Relaxed point defects in TiFeGe2 (Pbam)

Each is one defect in a periodic cell, named by the atoms that it adds and removes. Nearby atoms may have rearranged, and its site needn't be the most stable one. Unless it was free, the lattice is the bulk crystal's, which may come from another functional.

Pb in place of one Ti atom (Fe24Ge48PbTi23, net moment 0.1 μB), relaxed in r2SCAN:
96
Lattice="8.9863 0 7.8423 0 -9.8085 -7.8423 17.9727 -19.6171 -15.6846" pbc="T T T"
Ge 19.558 -27.814 -20.85
Ge 17.416 -25.695 -19.495
Fe 21.735 -26.978 -17.597
Ti 19.487 -24.962 -17.565
Fe 14.226 -22.111 -17.619
Ti 16.414 -24.069 -17.512
Ge 25.713 -28.472 -15.684
Ti 23.961 -26.315 -15.679
Ge 21.228 -25.476 -15.689
Ge 18.322 -23.348 -15.675
Ti 16.453 -21.408 -15.665
Ge 13.818 -20.799 -15.686
Fe 26.258 -26.972 -13.751
Fe 22.472 -24.529 -13.77
Ti 11.934 -20.014 -13.809
Fe 17.938 -19.621 -13.781
Ti 14.989 -19.186 -13.793
Fe 18.732 -22.036 -13.749
Fe 8.242 -17.21 -13.75
Ge 20.934 -22.737 -13.037
Ge 16.452 -21.426 -13.023
Ge 10.519 -17.797 -13.035
Ge 15.014 -16.538 -13.043
Ge 23.685 -23.638 -11.763
Ge 22.774 -20.845 -11.764
Ge 19.222 -20.513 -11.796
Ge 16.741 -18.741 -11.772
Ge 13.117 -18.441 -11.782
Ge 8.661 -15.908 -11.779
Ge 12.25 -15.601 -11.768
Ge 20.936 -22.726 -10.496
Ge 25.41 -21.404 -10.471
Ge 19.507 -17.766 -10.516
Ge 15.01 -16.534 -10.487
Fe 17.982 -19.601 -9.776
Fe 12.747 -17.16 -9.807
Fe 13.512 -14.714 -9.79
Ti 7.455 -14.257 -9.784
Fe 5.23 -12.304 -9.799
Ti 20.944 -20.052 -9.745
Ti 15 -19.182 -9.746
Ti 23.99 -19.18 -9.73
Fe 17.214 -17.227 -9.739
Ti 10.517 -15.159 -9.745
Ti 19.491 -17.828 -7.857
Ge 12.294 -15.684 -7.899
Ge 9.296 -13.495 -7.931
Ti 7.467 -11.587 -7.859
Ge 4.849 -10.996 -7.859
Ge 10.215 -10.747 -7.859
Ge 16.734 -18.675 -7.843
Ge 22.117 -18.45 -7.833
Ti 14.998 -16.506 -7.825
Ge 17.625 -15.887 -7.829
Ge 14.701 -13.759 -7.824
Ti 11.956 -12.93 -7.843
Ti 19.505 -15.156 -5.954
Ti 6.03 -9.376 -5.952
Fe 21.716 -17.124 -5.909
Fe 13.487 -14.707 -5.921
Ti 16.476 -14.268 -5.946
Fe 14.269 -12.282 -5.915
Fe 9.722 -12.232 -5.919
Fe 8.989 -9.797 -5.929
Ge 12.03 -12.732 -5.165
Ge 7.44 -11.588 -5.207
Ge 6.047 -6.708 -5.19
Ge 14.725 -13.813 -3.937
Ge 18.313 -13.53 -3.935
Ge 13.839 -10.99 -3.937
Ge 10.205 -10.666 -3.92
Ge 7.752 -8.932 -3.926
Ge 4.21 -8.634 -3.917
Ge 3.468 -5.845 -3.805
Ge 11.915 -12.955 -2.676
Ge 16.435 -11.599 -2.663
Ge 10.527 -8.007 -2.657
Ge 6.029 -6.715 -2.649
Fe 18.731 -12.186 -1.985
Fe 8.222 -7.421 -1.98
Ti 11.956 -10.266 -1.904
Fe 8.989 -9.797 -1.908
Fe 4.532 -4.887 -1.873
Fe 0.758 -2.383 -1.896
Ge 8.579 -6.087 -0.092
Ge 13.139 -8.648 -0.015
Ti 10.501 -8.023 -0.01
Ge 5.737 -3.946 -0.009
Ti 2.977 -3.119 -0.016
Ge 1.247 -0.936 0.014
Fe 12.764 -7.357 1.928
Ti 7.414 -4.444 1.871
Fe 5.25 -2.492 1.932
Ti 3.015 -0.494 1.88
Pb 10.488 -5.336 2.102
Ge 9.111 -3.566 4.013

Pb in place of one Fe atom (Fe23Ge48PbTi24, net moment 2.6 μB), relaxed in r2SCAN:
96
Lattice="8.9863 0 7.8423 0 -9.8085 -7.8423 17.9727 -19.6171 -15.6846" pbc="T T T"
Ge 17.635 -25.663 -19.598
Ti 23.948 -28.993 -17.639
Fe 21.709 -26.942 -17.629
Ti 19.5 -24.969 -17.594
Ti 16.447 -24.063 -17.57
Fe 14.222 -22.104 -17.624
Ge 25.608 -28.381 -15.786
Ti 23.959 -26.275 -15.69
Ge 21.223 -25.482 -15.692
Ge 18.326 -23.355 -15.7
Ti 16.44 -21.412 -15.691
Ge 13.832 -20.788 -15.689
Fe 22.466 -24.521 -13.778
Ti 14.949 -19.156 -13.794
Fe 8.243 -17.216 -13.756
Fe 26.169 -26.935 -13.746
Fe 18.763 -22.108 -13.746
Pb 17.973 -19.617 -13.635
Ge 20.953 -22.763 -13.029
Ge 16.323 -21.684 -12.968
Ge 10.527 -17.821 -13.03
Ge 14.993 -16.471 -13.029
Ge 23.697 -23.633 -11.76
Ge 22.823 -20.81 -11.767
Ge 13.123 -18.424 -11.767
Ge 8.664 -15.932 -11.782
Ge 12.248 -15.601 -11.76
Ge 19.481 -20.759 -11.629
Ge 16.464 -18.475 -11.629
Ge 20.943 -22.751 -10.468
Ge 25.421 -21.416 -10.495
Ge 19.506 -17.857 -10.516
Ge 15.003 -16.484 -10.468
Fe 17.973 -19.617 -9.81
Fe 17.244 -17.17 -9.769
Fe 12.737 -17.13 -9.782
Ti 7.459 -14.265 -9.751
Fe 5.25 -12.293 -9.787
Fe 9.715 -12.256 -9.769
Ti 20.979 -20.05 -9.673
Ti 10.512 -15.171 -9.727
Fe 13.48 -14.713 -9.745
Ge 16.757 -18.673 -7.855
Ti 19.49 -17.83 -7.851
Ti 7.469 -11.596 -7.851
Ge 10.202 -10.753 -7.855
Ge 22.118 -18.429 -7.84
Ti 14.997 -16.512 -7.827
Ge 17.635 -15.894 -7.841
Ge 12.247 -15.658 -7.839
Ge 14.712 -13.768 -7.839
Ge 9.324 -13.532 -7.841
Ti 11.962 -12.913 -7.827
Ge 4.841 -10.997 -7.84
Ti 19.503 -15.19 -5.951
Ti 16.459 -14.334 -5.973
Ti 3.024 -10.269 -5.952
Ti 11.94 -10.246 -5.96
Ti 6.033 -9.371 -5.96
Fe 21.719 -17.129 -5.902
Fe 13.48 -14.713 -5.924
Fe 14.159 -12.304 -5.925
Fe 9.73 -12.21 -5.913
Fe 8.986 -9.809 -5.924
Ge 11.925 -12.9 -5.18
Ge 7.446 -11.604 -5.188
Ge 6.048 -6.717 -5.18
Ge 1.65 -7.742 -5.125
Ge 14.696 -13.862 -3.934
Ge 18.31 -13.571 -3.913
Ge 13.775 -11.014 -3.932
Ge 10.201 -10.685 -3.919
Ge 7.771 -8.932 -3.919
Ge 4.198 -8.603 -3.932
Ge 3.277 -5.755 -3.934
Ge 11.943 -12.91 -2.662
Ge 16.44 -11.569 -2.673
Ge 10.525 -8.01 -2.653
Ge 6.03 -6.707 -2.662
Ti 11.998 -10.241 -1.954
Fe 8.246 -7.363 -1.966
Fe 8.986 -9.809 -1.886
Fe 4.493 -4.904 -1.918
Ti 14.966 -9.376 -1.83
Ge 1.351 -1.044 -0.102
Ge 13.127 -8.638 -0.005
Ti 10.519 -8.014 -0.006
Ge 8.633 -6.07 -0.015
Ge 5.736 -3.944 -0.008
Ti 3 -3.15 -0.005
Fe 12.8 -7.313 1.917
Ti 10.5 -5.283 1.869
Ti 7.456 -4.427 1.891
Fe 5.24 -2.489 1.94
Ge 9.308 -3.685 3.903
Fe 9.726 -2.445 5.876

Pb in place of one Ge atom (Fe24Ge47PbTi24), relaxed in r2SCAN:
96
Lattice="8.9863 0 7.8423 0 -9.8085 -7.8423 17.9727 -19.6171 -15.6846" pbc="T T T"
Fe 17.226 -27.004 -21.588
Ge 17.642 -25.735 -19.606
Ti 23.993 -28.976 -17.595
Fe 21.715 -26.929 -17.63
Ti 19.494 -24.971 -17.567
Ti 16.446 -24.083 -17.567
Fe 14.233 -22.111 -17.63
Ge 25.696 -28.466 -15.658
Ti 23.979 -26.3 -15.685
Ge 21.231 -25.467 -15.683
Ti 16.463 -21.411 -15.678
Ge 13.854 -20.793 -15.71
Ge 18.314 -23.367 -15.64
Ti 12.018 -20.046 -13.939
Fe 22.466 -24.523 -13.763
Fe 17.968 -19.618 -13.755
Ti 14.998 -19.173 -13.773
Fe 18.717 -22.03 -13.732
Ge 10.525 -17.786 -13.058
Ge 20.931 -22.713 -13.022
Ge 16.428 -21.422 -13.025
Ge 15.021 -16.514 -13.028
Ge 23.706 -23.637 -11.763
Ge 22.806 -20.809 -11.763
Ge 19.209 -20.498 -11.763
Ge 16.744 -18.735 -11.763
Ge 13.152 -18.416 -11.763
Ge 8.649 -15.908 -11.763
Ge 12.257 -15.591 -11.763
Ge 20.931 -22.713 -10.505
Ge 25.43 -21.422 -10.491
Ge 19.51 -17.815 -10.502
Ge 15.021 -16.514 -10.499
Fe 17.968 -19.618 -9.772
Ti 14.998 -19.173 -9.754
Fe 17.226 -17.196 -9.782
Fe 12.743 -17.136 -9.77
Fe 13.48 -14.715 -9.763
Fe 5.233 -12.288 -9.773
Ti 20.947 -20.059 -9.732
Ti 10.515 -15.154 -9.743
Ti 7.451 -14.271 -9.74
Ge 16.71 -18.657 -7.869
Ge 22.136 -18.428 -7.868
Ti 19.491 -17.836 -7.861
Ge 9.328 -13.559 -7.887
Ti 11.958 -12.918 -7.863
Ge 10.206 -10.765 -7.862
Ti 14.992 -16.492 -7.842
Ge 17.621 -15.897 -7.842
Ge 12.244 -15.659 -7.844
Ge 14.711 -13.761 -7.843
Ti 7.477 -11.603 -7.849
Ge 4.867 -10.984 -7.817
Fe 9.707 -12.3 -5.962
Fe 8.935 -9.772 -5.994
Fe 17.217 -17.195 -5.912
Fe 21.729 -17.136 -5.915
Ti 19.502 -15.154 -5.942
Fe 13.481 -14.714 -5.925
Ti 16.438 -14.271 -5.945
Fe 14.22 -12.288 -5.912
Ti 6.021 -9.359 -5.932
Ge 11.941 -12.928 -5.213
Ge 7.457 -11.613 -5.193
Ge 1.537 -8.006 -5.183
Ge 6.027 -6.704 -5.184
Ge 14.702 -13.826 -3.921
Ge 18.301 -13.525 -3.921
Ge 13.811 -11.004 -3.921
Pb 10.326 -10.671 -3.921
Ge 7.741 -8.906 -3.921
Ge 4.151 -8.619 -3.921
Ge 3.257 -5.78 -3.921
Ge 16.428 -11.614 -2.659
Ge 6.027 -6.704 -2.659
Ge 11.941 -12.928 -2.63
Ge 10.525 -7.978 -2.627
Fe 18.717 -12.222 -1.953
Fe 8.231 -7.386 -1.93
Fe 4.494 -4.906 -1.917
Fe 0.721 -2.491 -1.88
Fe 8.935 -9.772 -1.849
Ti 12.018 -10.237 -1.746
Ge 13.15 -8.62 0.026
Ti 10.505 -8.027 0.018
Ge 8.635 -6.088 0
Ge 5.724 -3.953 0.001
Ti 2.971 -3.109 0.021
Ge 1.219 -0.956 0.019
Fe 12.729 -7.312 1.945
Ti 10.507 -5.354 1.882
Ti 7.46 -4.466 1.883
Fe 5.246 -2.494 1.946
Ti 2.974 -0.441 1.889
Ge 9.298 -3.744 3.921
